Relaxed structures: Cmcm FeAl6(100) on Fm-3m TiN(100)

2 cells of FeAl6(100) on 12 of TiN(100), with [001] along [010]; the film is strained by −0.6% and −2.3% in the plane and +0.9% along its normal. The learned potential PET-MAD placed the film on the substrate, for up to three pairs of terminations. DFT then relaxed up to 6 Å on each side of the interface, with the rest of the substrate held and the rest of the film rigid, and the same atoms of each slab alone.

The interface (96 Al, 16 Fe, 72 N and 72 Ti atoms), relaxed in r2SCAN+rVV10:
256
Lattice="-5.9858 5.9858 0 -8.9787 -8.9787 0 0 0 40.32" pbc="T T F"
N -8.977 -5.986 7.095
N -11.97 -2.993 7.095
N -8.977 -2.993 7.095
N -5.984 -2.993 7.095
N -11.97 0 7.095
N -8.977 0 7.095
N -5.984 0 7.095
N -2.992 0 7.095
N -8.977 2.992 7.095
N -5.984 2.992 7.095
N -2.991 2.993 7.095
N -5.984 5.985 7.095
Ti -10.475 -4.492 7.277
Ti -7.482 -4.492 7.277
Ti -13.468 -1.499 7.277
Ti -10.475 -1.499 7.277
Ti -7.482 -1.499 7.277
Ti -4.489 -1.499 7.277
Ti -10.475 1.494 7.277
Ti -7.482 1.494 7.277
Ti -4.489 1.494 7.277
Ti -1.496 1.494 7.277
Ti -7.482 4.487 7.277
Ti -4.489 4.487 7.277
Ti -8.981 -5.988 9.278
Ti -5.988 -5.988 9.278
N -10.475 -4.491 9.258
N -7.482 -4.491 9.258
Ti -11.974 -2.995 9.278
Ti -8.981 -2.995 9.278
Ti -5.988 -2.995 9.278
Ti -2.995 -2.995 9.278
N -13.468 -1.498 9.258
N -10.475 -1.498 9.258
N -7.482 -1.498 9.258
N -4.49 -1.498 9.258
Ti -8.981 -0.002 9.278
Ti -5.988 -0.002 9.278
Ti -2.995 -0.002 9.278
Ti -0.002 -0.002 9.278
N -10.475 1.495 9.258
N -7.482 1.495 9.258
N -4.49 1.495 9.258
N -1.497 1.495 9.258
Ti -5.988 2.991 9.278
Ti -2.995 2.991 9.278
N -7.483 4.488 9.258
N -4.49 4.488 9.258
Ti -7.485 -7.482 11.358
N -8.979 -5.987 11.388
N -5.986 -5.987 11.388
Ti -10.478 -4.49 11.358
Ti -7.485 -4.49 11.358
Ti -4.492 -4.49 11.358
N -11.972 -2.994 11.388
N -8.979 -2.994 11.388
N -5.986 -2.994 11.388
N -2.993 -2.994 11.388
Ti -10.478 -1.497 11.358
Ti -7.485 -1.497 11.358
Ti -4.492 -1.497 11.358
Ti -1.499 -1.497 11.358
N -8.979 -0.001 11.388
N -5.986 -0.001 11.388
N -2.993 -0.001 11.388
N 0 -0.001 11.388
Ti -7.485 1.496 11.358
Ti -4.492 1.496 11.358
Ti -1.499 1.496 11.358
N -5.986 2.992 11.388
N -2.993 2.992 11.388
Ti -4.492 4.489 11.358
N -7.479 1.493 13.445
N -7.485 -7.477 13.475
Ti -8.984 -5.982 13.507
N -10.483 -4.484 13.469
N -7.479 -4.494 13.47
Ti -11.976 -2.986 13.513
Ti -8.976 -2.999 13.505
Ti -5.978 -3.005 13.516
N -10.474 -1.503 13.475
N -7.474 -1.509 13.467
N -4.486 -1.5 13.475
N -1.503 -1.491 13.466
Ti -11.972 -0.007 13.512
Ti -8.97 -0.012 13.506
Ti -5.986 0.002 13.51
Ti -3.001 0.003 13.513
Ti -0.014 0.014 13.515
N -10.469 1.486 13.467
N -4.495 1.501 13.474
N -1.508 1.506 13.469
Ti -8.973 2.984 13.502
Ti -5.99 3 13.499
Ti -3.003 3.002 13.516
N -4.501 4.5 13.469
Ti -7.461 1.47 15.537
Ti -7.493 -7.476 15.61
N -9 -5.972 15.573
N -12.005 -5.949 15.585
Ti -10.502 -4.457 15.593
Ti -7.458 -4.511 15.594
Ti -13.503 -4.44 15.603
N -11.988 -2.97 15.631
N -8.957 -3.006 15.575
N -5.956 -3.031 15.587
Ti -10.466 -1.508 15.606
Ti -7.437 -1.541 15.601
Ti -4.487 -1.509 15.605
Ti -1.526 -1.469 15.589
N -11.959 -0.019 15.632
N -8.945 -0.032 15.58
N -5.968 -0.015 15.616
N -3.019 0.017 15.621
N -0.04 0.034 15.584
Ti -10.446 1.459 15.601
Ti -4.502 1.51 15.607
Ti -1.542 1.533 15.601
N -8.969 2.974 15.572
N -6 3.014 15.572
Ti -12.038 -5.855 17.611
Ti -8.999 -5.921 17.6
Ti -8.972 -3.051 17.61
Ti -5.91 -3.112 17.618
Ti -8.837 -0.027 17.6
Ti -0.111 0.066 17.606
Ti -8.889 2.933 17.59
Ti -6.077 2.97 17.6
N -7.445 -4.523 17.74
N -10.514 -4.445 17.748
Ti -11.986 -2.948 17.679
N -7.393 -1.573 17.728
N -1.542 -1.467 17.74
Ti -11.951 -0.042 17.685
Ti -5.991 0.025 17.658
Ti -3.06 0.018 17.659
N -10.38 1.406 17.738
N -7.448 1.463 17.653
N -1.599 1.576 17.722
N -4.58 4.581 17.726
N -7.544 -7.464 17.76
N -4.476 -1.554 17.758
N -10.407 -1.509 17.765
N -4.519 1.558 17.773
Al -7.947 -7.387 19.711
Al -10.698 -7.077 19.653
Al -7.266 -1.905 19.668
Al -4.386 -1.945 19.709
Al -10.013 -1.559 19.725
Al -9.986 1.283 19.689
Al -4.595 1.985 19.718
Al -7.548 4.392 19.749
Al -4.909 4.697 19.665
Al -7.66 -4.526 19.809
Al -10.293 -4.437 19.844
Al -7.551 1.977 20.765
Fe -5.645 -3.674 20.935
Al -11.979 -0.123 20.923
Al -5.868 0.015 20.884
Fe -12.294 -5.308 20.954
Al -11.994 -2.853 20.97
Fe -8.279 -0.336 20.999
Al -3.134 0.049 20.984
Fe -0.671 0.337 20.952
Al -10.94 -6.726 22.207
Al -6.836 -2.135 22.23
Al -5.206 5.002 22.228
Al -8.304 -7.058 22.317
Al -3.943 -2.445 22.293
Al -9.537 -2.032 22.299
Al -9.865 0.825 22.258
Al -4.926 2.339 22.316
Al -9.009 -4.562 23.168
Al -6.287 -4.597 23.242
Al -11.728 -4.341 23.259
Al -11.894 -1.443 23.332
Al -1.637 -0.206 23.26
Al -4.536 -0.067 23.323
Al -7.344 0.293 23.259
Al -7.397 3.067 23.258
Fe -10.287 -2.852 24.649
Al -14.017 -2.56 24.608
Al -7.971 -2.385 24.62
Al -5.473 -2.174 24.639
Fe -3.122 -1.677 24.641
Al -9.609 1.995 24.629
Al -3.402 2.036 24.595
Al -9.887 -6.712 24.651
Fe -7.594 -6.179 24.662
Al -9.77 -0.512 24.651
Fe -5.778 1.627 24.667
Al -5.207 3.915 24.656
Al -11.926 -1.532 25.95
Al -7.436 2.957 25.95
Al -6.124 -4.705 25.98
Al -8.934 -4.521 25.951
Al -11.747 -4.338 25.98
Al -1.635 -0.215 25.98
Al -4.444 -0.032 25.951
Al -7.258 0.152 25.98
Al -8.366 -6.951 27.006
Al -11.175 -6.763 27.037
Al -14.174 -3.777 27.038
Al -3.876 -2.461 27.006
Al -6.685 -2.273 27.037
Al -9.497 -2.095 27.006
Al -9.685 0.712 27.038
Al -5.007 2.394 27.006
Fe -12.502 -5.103 28.351
Al -10.18 -4.611 28.351
Al -7.683 -4.424 28.35
Fe -5.363 -3.942 28.351
Al -12.02 -2.777 28.351
Fe -8.013 -0.614 28.351
Al -11.839 -0.285 28.352
Al -5.691 -0.122 28.351
Al -3.194 0.065 28.35
Fe -0.874 0.547 28.351
Al -7.531 1.712 28.351
Al -7.349 4.204 28.352
Al -8.405 -6.976 29.732
Al -11.184 -6.768 29.692
Al -14.17 -3.773 29.69
Al -3.916 -2.486 29.732
Al -6.695 -2.279 29.692
Al -9.475 -2.059 29.734
Al -9.681 0.717 29.69
Al -4.986 2.431 29.734
Al -6.155 -4.739 30.643
Al -11.712 -4.31 30.649
Al -1.666 -0.25 30.643
Al -7.222 0.179 30.649
Al -8.932 -4.512 30.747
Al -11.934 -1.534 30.748
Al -4.443 -0.023 30.747
Al -7.445 2.955 30.748
Fe -7.639 -6.214 31.958
Fe -10.234 -2.825 31.966
Fe -3.15 -1.725 31.958
Fe -5.745 1.664 31.966
Al -9.944 -6.727 32.293
Al -14.143 -2.528 32.295
Al -7.938 -2.302 32.302
Al -5.454 -2.238 32.293
Al -9.728 -0.519 32.297
Al -9.653 1.962 32.295
Al -3.448 2.188 32.302
Al -5.239 3.97 32.297
Al -6.159 -4.744 33.251
Al -8.936 -4.518 33.315
Al -11.718 -4.298 33.258
Al -11.934 -1.528 33.32
Al -1.669 -0.255 33.251
Al -4.447 -0.028 33.315
Al -7.229 0.191 33.258
Al -7.444 2.961 33.32

The strained slab of Cmcm FeAl6(100) alone (96 Al and 16 Fe atoms), relaxed in r2SCAN+rVV10:
112
Lattice="-5.9858 5.9858 0 -8.9787 -8.9787 0 0 0 26.88" pbc="T T F"
Al -8.643 -6.783 6.647
Al -14.2 -3.551 6.634
Al -6.935 -2.26 6.634
Al -4.18 -2.276 6.648
Al -9.675 -1.785 6.647
Al -9.691 0.97 6.633
Al -2.415 2.248 6.635
Al -5.168 2.678 6.646
Al -10.313 -4.361 7.139
Al -12.055 -0.133 7.083
Al -5.832 0.105 7.08
Al -7.589 4.348 7.14
Al -7.846 -4.433 7.848
Al -12.041 -2.594 7.84
Al -3.372 0.089 7.841
Al -7.518 1.881 7.848
Fe -12.538 -4.946 7.899
Fe -5.51 -3.903 7.9
Fe -8.048 -0.455 7.899
Fe -1.02 0.587 7.9
Al -11.07 -6.527 9.144
Al -6.576 -2.035 9.136
Al -9.915 0.611 9.136
Al -5.423 5.105 9.144
Al -8.341 -7.03 9.236
Al -3.848 -2.541 9.231
Al -9.409 -2.117 9.23
Al -4.92 2.376 9.235
Al -6.305 -4.603 10.142
Al -11.834 -4.142 10.136
Al -1.823 -0.117 10.137
Al -7.348 0.34 10.142
Al -9.123 -4.595 10.217
Al -11.846 -1.333 10.215
Al -4.632 -0.104 10.216
Al -7.356 3.158 10.216
Al -14.013 -2.529 11.515
Al -7.925 -2.426 11.512
Al -9.524 1.961 11.512
Al -3.436 2.063 11.515
Al -9.916 -6.745 11.575
Fe -7.614 -6.16 11.584
Fe -10.28 -2.839 11.584
Al -5.427 -2.255 11.573
Fe -3.125 -1.671 11.585
Al -9.696 -0.537 11.573
Fe -5.79 1.649 11.583
Al -5.206 3.952 11.575
Al -6.121 -4.698 12.902
Al -8.931 -4.515 12.873
Al -11.745 -4.331 12.903
Al -11.923 -1.526 12.872
Al -1.632 -0.208 12.902
Al -4.442 -0.025 12.873
Al -7.255 0.158 12.903
Al -7.434 2.964 12.872
Al -8.363 -6.944 13.928
Al -3.874 -2.454 13.928
Al -9.494 -2.088 13.929
Al -5.005 2.401 13.929
Al -11.172 -6.756 13.959
Al -14.172 -3.77 13.96
Al -6.683 -2.266 13.959
Al -9.682 0.719 13.96
Fe -12.5 -5.097 15.273
Al -10.178 -4.604 15.273
Al -7.68 -4.417 15.272
Fe -5.361 -3.936 15.273
Al -12.018 -2.77 15.273
Fe -8.011 -0.607 15.273
Al -11.836 -0.278 15.274
Al -5.688 -0.115 15.273
Al -3.191 0.072 15.272
Fe -0.871 0.554 15.273
Al -7.528 1.719 15.273
Al -7.347 4.211 15.274
Al -11.182 -6.761 16.614
Al -14.167 -3.766 16.612
Al -6.692 -2.272 16.614
Al -9.678 0.723 16.612
Al -8.402 -6.969 16.654
Al -3.913 -2.48 16.654
Al -9.473 -2.052 16.656
Al -4.984 2.437 16.656
Al -6.153 -4.733 17.566
Al -11.709 -4.303 17.571
Al -1.664 -0.243 17.566
Al -7.22 0.186 17.571
Al -8.93 -4.506 17.669
Al -11.931 -1.527 17.67
Al -4.44 -0.016 17.669
Al -7.442 2.962 17.67
Fe -7.637 -6.207 18.881
Fe -10.231 -2.818 18.888
Fe -3.147 -1.718 18.881
Fe -5.742 1.671 18.888
Al -9.941 -6.72 19.215
Al -14.14 -2.521 19.218
Al -7.935 -2.295 19.224
Al -5.452 -2.231 19.215
Al -9.726 -0.512 19.219
Al -9.651 1.969 19.218
Al -3.446 2.194 19.224
Al -5.237 3.977 19.219
Al -6.156 -4.738 20.173
Al -8.934 -4.511 20.237
Al -11.716 -4.292 20.181
Al -11.931 -1.522 20.242
Al -1.667 -0.248 20.173
Al -4.444 -0.022 20.237
Al -7.226 0.198 20.181
Al -7.442 2.968 20.242
